Relaxed point defects in In5SnSb3Te (P1)

Each is one defect in a periodic cell, named by the atoms that it adds and removes. Nearby atoms may have rearranged, and its site needn't be the most stable one. Unless it was free, the lattice is the bulk crystal's, which may come from another functional.

One interstitial O atom (In25OSb15Sn5Te5), loosely relaxed in r2SCAN+rVV10:
51
Lattice="-6.5504 -7.3141 7.314 -9.8226 7.3315 -0.0043 -6.5497 -7.3588 -7.3199" pbc="T T T"
In -6.602 -7.317 -7.309
In -9.998 -4.295 -5.69
Sn -11.518 -6.555 -5.197
Sn -14.786 0.785 -5.22
In -9.936 -8.729 -4.483
In -13.21 -1.383 -4.504
Sb -14.789 -3.611 -3.756
Sb -8.212 -3.576 -3.649
In -13.24 -5.894 -3.124
In -6.663 -5.887 -3.132
In -9.916 1.443 -3.096
Sb -8.339 -7.995 -2.253
Sb -11.585 -0.686 -2.289
Sb -5.042 -0.715 -2.307
Sb -14.889 -8.006 -2.232
In -13.207 -10.191 -1.636
In -16.435 -2.801 -1.621
In -3.203 -2.754 -1.643
In -9.851 -2.762 -1.521
Te -4.878 -5.007 -0.969
Te -11.555 -5.039 -0.87
Te -18.117 -5.049 -0.846
Te -8.27 2.304 -0.833
Te -14.863 -12.335 -0.608
In -16.434 -7.295 0.029
In -9.932 -7.301 0.006
In -13.104 0.049 -0.031
In -6.567 0.039 -0.016
Sb -18.12 -9.472 0.643
Sb -11.582 -9.506 0.579
Sb -14.755 -2.167 0.55
Sb -8.243 -2.123 0.684
Sb -11.546 5.201 0.651
In -6.546 -4.306 1.302
In -13.221 -4.353 1.425
In -19.793 -4.323 1.45
In -9.965 3.003 1.457
Sn -7.976 -6.58 1.847
Sn -14.784 -6.523 2.117
Sn -11.506 0.799 2.106
In -16.372 -1.451 2.731
In -13.2 -8.711 2.759
In -9.902 -1.351 2.849
O -8.424 -5.59 3.507
Sb -17.999 -3.6 3.513
Sb -4.98 -3.595 3.55
Sb -11.585 -3.505 3.574
In -13.217 1.487 4.186
In -10.146 -5.675 4.597
Sb -14.93 -0.605 5.019
In -13.202 -2.702 5.737

One interstitial O atom (In25OSb15Sn5Te5, charge -1, atomic moments summing to 0.5 μB), loosely relaxed in r2SCAN+rVV10:
51
Lattice="-6.5504 -7.3141 7.314 -9.8226 7.3315 -0.0043 -6.5497 -7.3588 -7.3199" pbc="T T T"
In -6.614 -7.288 -7.302
In -9.971 -4.324 -5.845
Sn -14.803 0.764 -5.183
Sn -11.491 -6.529 -5.148
In -9.937 -8.714 -4.455
In -13.233 -1.431 -4.502
Sb -14.805 -3.624 -3.689
Sb -8.233 -3.637 -3.712
In -13.197 -5.875 -3.063
In -6.667 -5.91 -3.072
In -10.003 1.336 -3.105
Sb -14.871 -8.012 -2.294
Sb -11.667 -0.784 -2.262
Sb -8.323 -8.042 -2.22
Sb -5.03 -0.66 -2.236
In -13.132 -10.112 -1.582
In -3.341 -2.816 -1.575
In -16.404 -2.812 -1.513
In -9.861 -2.828 -1.546
Te -18.087 -5.072 -0.775
Te -11.557 -5.067 -0.762
Te -4.989 -5.096 -0.798
Te -8.704 1.719 -0.597
In -16.347 -7.319 0.026
In -9.855 -7.317 0.051
In -13.106 -0.012 0.051
In -6.532 -0.015 0.062
Sb -18.097 -9.451 0.65
Sb -8.156 -2.252 0.627
Sb -11.559 -9.485 0.672
Sb -14.807 -2.175 0.713
Sb -11.595 5.249 0.652
In -6.656 -4.446 1.531
In -19.798 -4.34 1.506
In -10.03 3.099 1.543
In -13.204 -4.34 1.592
Sn -11.467 0.809 2.134
Sn -14.765 -6.552 2.164
Sn -8.233 -6.616 2.187
In -9.811 -1.359 2.711
In -13.193 -8.727 2.873
In -16.464 -1.441 2.892
Sb -18.057 -3.657 3.622
Sb -4.922 -3.616 3.619
Sb -11.41 -3.485 3.575
In -9.962 -5.821 4.21
In -13.172 1.433 4.248
Sb -14.871 -0.656 5.1
O -13.846 -4.682 5.583
In -13.089 -2.754 5.713
Te -8.295 -4.992 6.492

One interstitial O atom (In50OSb30Sn10Te10, charge +2), relaxed in r2SCAN+rVV10:
101
Lattice="-6.5511 -14.6709 -0.003 -3.2763 -7.2907 14.6324 -13.0968 7.3082 -7.3228" pbc="T T T"
In -16.442 -4.423 -5.828
In -13.229 2.983 -5.844
Sn -18.041 -6.586 -5.188
Sn -14.752 0.769 -5.186
In -16.468 -8.766 -4.503
In -13.179 -1.411 -4.504
Sb -14.755 -3.626 -3.715
Sb -11.506 3.703 -3.72
In -13.229 -5.915 -3.12
In -9.915 1.453 -3.136
Sb -14.893 -8.034 -2.265
Sb -11.591 -0.67 -2.285
Sb -8.318 -7.897 -1.906
In -13.18 -10.174 -1.658
In -19.693 -10.171 -1.572
In -16.427 -2.847 -1.592
In -9.848 -2.766 -1.616
Te -8.283 -12.412 -0.829
Te -18.119 -5.078 -0.784
Te -11.628 -4.964 -0.812
Te -4.925 -5.014 -0.821
Te -14.849 2.265 -0.795
Te -8.301 2.263 -0.821
In -6.549 -14.644 0.01
In -16.409 -7.329 0.014
In -3.261 -7.303 0.025
In -13.131 0.013 -0.018
In -6.557 0.053 -0.01
In -10.276 -7.278 0.144
Sb -4.895 -9.539 0.632
Sb -14.881 -2.106 0.624
Sb -8.307 -2.082 0.633
Sb -11.658 -9.628 0.681
Sb -18.121 -9.481 0.652
Sb -1.7 -2.129 0.661
In -16.566 -11.688 1.447
In -6.524 -4.079 1.417
In -9.946 -11.742 1.454
In -13.358 -4.3 1.461
Sn -7.554 -6.642 1.92
Sn -11.523 -13.908 2.142
Sn -14.797 -6.565 2.133
O -9.584 -6.521 2.064
Sn -11.562 0.797 2.123
In -13.326 -8.812 2.82
In -19.76 -8.718 2.834
In -16.523 -1.359 2.802
In -3.329 -1.362 2.842
In -9.89 -1.301 2.838
In -6.471 -9.028 2.909
Sb -11.576 -3.489 3.497
Sb -14.867 -11.019 3.602
Sb -8.257 -11.047 3.608
Sb -4.91 -3.561 3.687
In -10.378 -5.942 4.008
In -19.786 -13.189 4.228
In -13.201 -13.208 4.233
In -16.482 -5.886 4.226
In -3.353 -5.862 4.212
In -6.614 -13.267 4.259
Sb -11.672 -8.178 5.031
Sb -14.893 -0.671 5.025
Sb -8.322 -15.355 5.098
Sb -14.853 -15.35 5.081
Sb -18.151 -8.016 5.052
Sb -5.018 -7.992 5.085
In -13.158 -2.778 5.735
In -9.823 -10.179 5.772
In -16.441 -10.141 5.756
In -6.623 -2.813 5.812
Te -8.355 -5.152 6.198
Te -18.082 -12.429 6.506
Te -11.567 -12.389 6.515
Te -14.826 -5.045 6.495
In -9.881 -14.647 7.35
In -13.112 -7.277 7.321
In -6.625 -7.256 7.296
In -16.374 -14.669 7.352
Sb -14.816 -9.451 7.947
Sb -11.542 -2.154 7.95
Sb -8.252 -9.464 7.977
Sb -11.599 -16.779 8.073
In -9.925 -4.357 8.655
In -6.723 -11.671 8.837
In -13.254 -11.636 8.797
In -3.427 -4.296 8.827
Sn -11.471 -6.529 9.424
Sn -5.001 -6.492 9.421
Sn -14.757 -13.859 9.469
Sn -8.283 -13.878 9.482
In -9.915 -8.708 10.136
In -13.169 -15.967 10.342
Sb -14.785 -18.244 10.84
Sb -11.502 -10.921 10.903
Sb -4.94 -10.926 10.901
Sb -8.266 -18.222 10.953
In -6.683 -5.835 11.522
In -9.941 -13.163 11.603
Sb -8.317 -7.979 12.363
In -6.524 -10.041 13.039
In -9.891 -17.423 13.121

One interstitial O atom (In50OSb30Sn10Te10, charge +1, atomic moments summing to 0.6 μB), loosely relaxed in r2SCAN+rVV10:
101
Lattice="-6.5511 -14.6709 -0.003 -3.2763 -7.2907 14.6324 -13.0968 7.3082 -7.3228" pbc="T T T"
In -16.444 -4.403 -5.833
In -13.216 2.97 -5.824
Sn -18.051 -6.563 -5.166
Sn -14.77 0.763 -5.175
In -16.456 -8.734 -4.459
In -13.16 -1.4 -4.477
Sb -14.764 -3.608 -3.709
Sb -11.489 3.709 -3.711
In -13.186 -5.881 -3.075
In -9.93 1.424 -3.079
Sb -14.862 -8.011 -2.235
Sb -11.587 -0.7 -2.234
In -19.673 -10.148 -1.572
In -16.414 -2.778 -1.578
In -9.83 -2.804 -1.563
In -13.151 -10.143 -1.534
Te -4.867 -5.051 -0.917
Te -8.272 -12.395 -0.799
Te -18.093 -5.048 -0.804
Te -11.561 -5.038 -0.782
Te -14.821 2.272 -0.81
Te -8.278 2.252 -0.795
In -6.563 -14.636 0.038
In -16.4 -7.305 0.021
In -9.928 -7.323 0.022
In -13.105 0.035 0.026
In -6.558 0.006 0.028
Sb -4.922 -9.537 0.609
Sb -14.812 -2.122 0.644
Sb -18.084 -9.485 0.654
Sb -11.565 -9.517 0.693
Sb -8.248 -2.191 0.675
Sb -1.703 -2.148 0.666
In -6.501 -4.32 1.354
In -16.505 -11.67 1.492
In -9.943 -11.695 1.489
In -13.27 -4.324 1.485
Sn -7.957 -6.629 1.856
Sn -11.5 -13.901 2.149
Sn -14.786 -6.54 2.14
Sn -11.48 0.78 2.142
In -6.502 -8.826 2.814
In -19.73 -8.724 2.827
In -13.213 -8.711 2.834
In -16.441 -1.364 2.825
In -3.35 -1.398 2.843
In -9.879 -1.381 2.851
O -8.413 -5.643 3.51
Sb -14.762 -10.949 3.606
Sb -8.224 -10.931 3.596
Sb -4.962 -3.607 3.609
Sb -11.575 -3.525 3.607
In -19.736 -13.209 4.222
In -13.184 -13.208 4.238
In -6.637 -13.201 4.244
In -16.46 -5.865 4.238
In -3.367 -5.861 4.226
In -10.126 -5.698 4.598
Sb -18.112 -8.019 5.044
Sb -14.859 -15.337 5.082
Sb -8.311 -15.339 5.062
Sb -11.583 -8.044 5.062
Sb -5.06 -7.972 5.078
Sb -14.879 -0.645 5.076
In -6.624 -2.817 5.743
In -16.385 -10.124 5.75
In -9.825 -10.132 5.774
In -13.165 -2.747 5.787
Te -18.07 -12.394 6.502
Te -11.541 -12.376 6.518
Te -14.814 -5.045 6.522
Te -8.291 -4.988 6.719
In -9.846 -14.642 7.331
In -19.617 -7.305 7.313
In -13.095 -7.291 7.341
In -16.382 -14.637 7.356
In -6.59 -7.289 7.367
Sb -11.557 -16.794 7.958
Sb -14.801 -9.456 7.979
Sb -8.264 -9.467 8.006
Sb -11.548 -2.117 8.005
In -6.679 -11.658 8.817
In -13.223 -11.644 8.814
In -3.418 -4.298 8.798
In -9.976 -4.272 8.945
Sn -8.222 -13.875 9.437
Sn -14.769 -13.851 9.469
Sn -11.503 -6.519 9.474
Sn -4.944 -6.514 9.46
In -13.164 -16.015 10.157
In -9.914 -8.688 10.172
Sb -8.214 -18.257 10.902
Sb -11.486 -10.919 10.925
Sb -4.902 -10.905 10.888
Sb -14.754 -18.207 10.992
In -9.911 -13.191 11.524
In -6.646 -5.834 11.546
Sb -11.586 -15.3 12.413
Sb -8.302 -7.973 12.387
In -9.85 -17.435 13.037
In -6.503 -10.047 13.019
